Relaxed structures: Pn-3m Cu2O(110) on F-43m BN(110)

1 cell of Cu2O(110) on 3 of BN(110), with [001] along [1-1-2]; the film is strained by +4.3% and +4.3% in the plane and −7.5% along its normal. The learned potential PET-MAD placed the film on the substrate, for up to three pairs of terminations. DFT then relaxed up to 6 Å on each side of the interface, with the rest of the substrate held and the rest of the film rigid, and the same atoms of each slab alone.

The interface (33 B, 32 Cu, 33 N and 16 O atoms), relaxed in r2SCAN+rVV10:
114
Lattice="2.5531 3.6106 0 -5.1061 3.6106 0 0 0 48" pbc="T T F"
N -3.83 2.765 6.611
N -1.277 2.765 6.611
N 1.276 2.765 6.611
B -2.554 3.421 6.83
B 0 3.421 6.83
B -2.554 7.031 6.83
B -1.277 1.801 7.834
B -3.83 5.412 7.834
B -1.277 5.412 7.834
N 0 0.923 7.852
N -2.553 4.534 7.852
N 0 4.534 7.852
N -1.277 2.706 9.159
N 1.276 2.706 9.159
B -2.553 3.607 9.175
B 0 3.607 9.175
N -1.277 6.317 9.159
B -2.553 7.217 9.175
N 0 0.903 10.427
B -1.276 1.805 10.427
B 1.277 1.805 10.427
N -2.553 4.513 10.427
N 0 4.513 10.427
B -1.276 5.416 10.427
B 0 0 11.704
N -3.83 2.708 11.704
N -1.276 2.708 11.704
N 1.276 2.708 11.704
B -2.553 3.611 11.704
B 0 3.611 11.704
N 0 0.903 12.98
B -1.276 1.805 12.98
B 1.277 1.805 12.98
N -2.553 4.513 12.98
N 0 4.513 12.98
B -1.276 5.416 12.98
B 0 0 14.257
N -3.83 2.708 14.257
N -1.276 2.708 14.257
N 1.276 2.708 14.257
B -2.553 3.611 14.257
B 0 3.611 14.257
N 0 0.903 15.533
B -1.276 1.805 15.533
B 1.277 1.805 15.533
N -2.553 4.513 15.533
N 0 4.513 15.533
B -1.276 5.416 15.533
N -1.275 2.701 16.802
N 1.277 2.704 16.805
B -2.554 3.602 16.788
B 0.007 3.595 16.783
B 2.548 3.612 16.831
N -1.277 6.317 16.805
N 0.002 0.908 18.135
B -1.264 1.776 18.104
B 1.26 1.808 18.139
N -2.556 4.533 18.098
N 0.002 4.524 18.088
B -1.276 5.412 18.083
B 0.016 3.43 19.129
B -2.538 3.467 19.147
N -3.806 2.724 19.33
N -1.278 2.755 19.333
N 1.254 2.745 19.35
B -2.58 7.155 19.451
O 0.044 0.533 20.847
Cu -1.21 5.175 20.807
Cu -0.97 2.062 21.393
Cu -3.299 4.082 21.598
O -1.467 3.824 22.022
Cu 2.025 3.16 22.393
Cu -0.294 4.832 23.064
O -3.478 5.819 23.972
Cu -0.228 2.242 24.121
Cu -2.798 4.077 24.206
O -2.079 2.338 24.334
Cu -0.332 4.83 25.541
Cu -2.884 6.637 25.543
Cu -0.334 2.124 26.93
O -1.031 3.847 26.929
Cu -2.886 3.933 26.929
O -4.74 4.014 26.929
Cu -0.331 4.831 28.316
Cu -2.885 6.635 28.314
Cu -0.333 2.128 29.702
O -2.187 2.209 29.703
Cu -2.887 3.929 29.703
O -3.584 5.652 29.702
Cu -0.332 4.83 31.087
Cu -2.884 6.637 31.09
Cu -0.334 2.124 32.477
O -1.031 3.847 32.475
Cu -2.886 3.933 32.475
O -4.74 4.014 32.476
Cu -0.331 4.831 33.863
Cu -2.885 6.635 33.86
Cu -0.333 2.128 35.248
O -2.187 2.209 35.249
Cu -2.887 3.929 35.25
O -3.584 5.652 35.248
Cu -0.332 4.83 36.633
Cu -2.884 6.637 36.636
Cu -0.282 2.176 38.015
O -4.725 4.041 37.976
Cu -2.86 3.994 38.012
O -0.992 3.906 38.071
Cu -2.99 6.491 39.202
Cu -0.268 4.927 39.455
Cu -0.293 2.272 40.732
Cu -2.777 4.022 40.737
O -2.106 2.335 40.786
O -3.548 5.712 40.841
Cu -5.051 3.595 41.422

The strained slab of Pn-3m Cu2O(110) alone (32 Cu and 16 O atoms), relaxed in r2SCAN+rVV10:
48
Lattice="2.5531 3.6106 0 -5.1061 3.6106 0 0 0 33.6" pbc="T T F"
Cu -1.566 5.753 6.559
O -0.997 3.908 6.929
O -4.688 3.987 6.93
Cu -0.289 2.143 7.104
Cu -2.843 3.947 7.254
Cu 2.15 3.156 8.384
Cu -0.176 4.738 8.383
Cu -0.288 2.139 9.788
O -2.143 2.216 9.784
Cu -2.84 3.947 9.842
O -3.539 5.676 9.785
Cu -0.288 4.846 11.165
Cu -2.84 6.653 11.168
Cu -0.291 2.14 12.555
Cu -2.843 3.949 12.553
O -0.988 3.863 12.553
O -4.697 4.03 12.554
Cu -0.287 4.847 13.941
Cu -2.841 6.651 13.938
Cu -0.29 2.144 15.326
O -2.144 2.225 15.327
Cu -2.844 3.945 15.328
O -3.541 5.668 15.326
Cu -0.288 4.846 16.711
Cu -2.84 6.653 16.714
Cu -0.291 2.14 18.101
Cu -2.843 3.949 18.099
O -0.988 3.863 18.099
O -4.697 4.03 18.1
Cu -0.287 4.847 19.487
Cu -2.841 6.651 19.484
Cu -0.29 2.144 20.872
O -2.144 2.225 20.873
Cu -2.844 3.945 20.874
O -3.541 5.668 20.872
Cu -0.288 4.846 22.257
Cu -2.84 6.653 22.26
Cu -0.239 2.192 23.639
Cu -2.816 4.01 23.636
O -4.682 4.057 23.6
O -0.949 3.922 23.695
Cu -2.947 6.507 24.826
Cu -0.224 4.943 25.08
Cu -0.25 2.288 26.356
O -2.063 2.351 26.41
Cu -2.733 4.038 26.361
O -3.505 5.728 26.465
Cu -5.008 3.611 27.046
